Relaxed point defects in Tb4Pt3Zn (Pmm2)

Each is one defect in a periodic cell, named by the atoms that it adds and removes. Nearby atoms may have rearranged, and its site needn't be the most stable one. Unless it was free, the lattice is the bulk crystal's, which may come from another functional.

One Zn vacancy (Pt18Tb24Zn5), relaxed in r2SCAN:
47
Lattice="3.7995 8.9096 0 11.3985 0 0 7.599 -4.4548 -10.5992" pbc="T T T"
Tb 7.623 -4.418 -10.556
Tb 11.37 -4.435 -10.559
Tb 11.366 -0.034 -10.556
Tb 19.019 -0.013 -10.557
Zn 13.331 -2.23 -9.904
Zn 17.061 -2.224 -9.903
Zn 13.278 2.208 -9.926
Zn 17.098 2.229 -9.911
Zn 20.911 2.248 -9.923
Pt 9.501 0.048 -8.292
Pt 13.279 -0.003 -8.335
Pt 17.108 -0.002 -8.326
Pt 13.294 4.412 -8.296
Pt 9.516 4.459 -8.333
Pt 17.082 4.459 -8.324
Tb 7.651 -2.221 -7.603
Tb 11.348 -2.232 -7.601
Tb 15.197 -2.229 -7.566
Tb 11.396 2.226 -7.581
Tb 15.199 2.215 -7.587
Tb 18.992 2.239 -7.577
Tb 5.702 -0.009 -5.28
Tb 9.504 -0.01 -5.267
Tb 13.294 -0.016 -5.286
Tb 9.511 4.466 -5.281
Tb 13.297 4.463 -5.276
Tb 17.087 4.461 -5.278
Pt 7.602 2.232 -4.754
Pt 11.403 2.226 -4.755
Pt 15.194 2.222 -4.759
Pt 11.403 6.676 -4.769
Pt 15.193 6.681 -4.763
Pt 7.6 6.688 -4.739
Pt 7.6 -0.007 -2.884
Pt 7.597 4.459 -2.884
Pt 3.787 0.007 -2.842
Pt 11.414 0.006 -2.842
Pt 15.188 4.448 -2.842
Pt 11.414 4.451 -2.841
Tb 13.301 2.229 -2.486
Tb 5.696 2.224 -2.424
Tb 9.506 2.231 -2.425
Tb 5.688 6.682 -2.405
Tb 9.503 6.68 -2.412
Tb 13.306 6.684 -2.403
Tb 7.597 -0.001 -0.007
Tb 7.598 4.459 -0.01
